Relaxed structures from a DFT study of ZrN (Fm-3m)

They can include metastable forms and reference structures, such as a clean host or a free molecule. Learned potentials proposed many of the starting structures, and made any amorphous part.

A crystal (1 N and 1 Zr atoms), relaxed in rev-vdW-DF2:
2
Lattice="0 2.2898 2.2898 2.2898 0 2.2898 2.2898 2.2898 0" pbc="T T T"
N 0 0 0
Zr 2.29 2.29 2.29
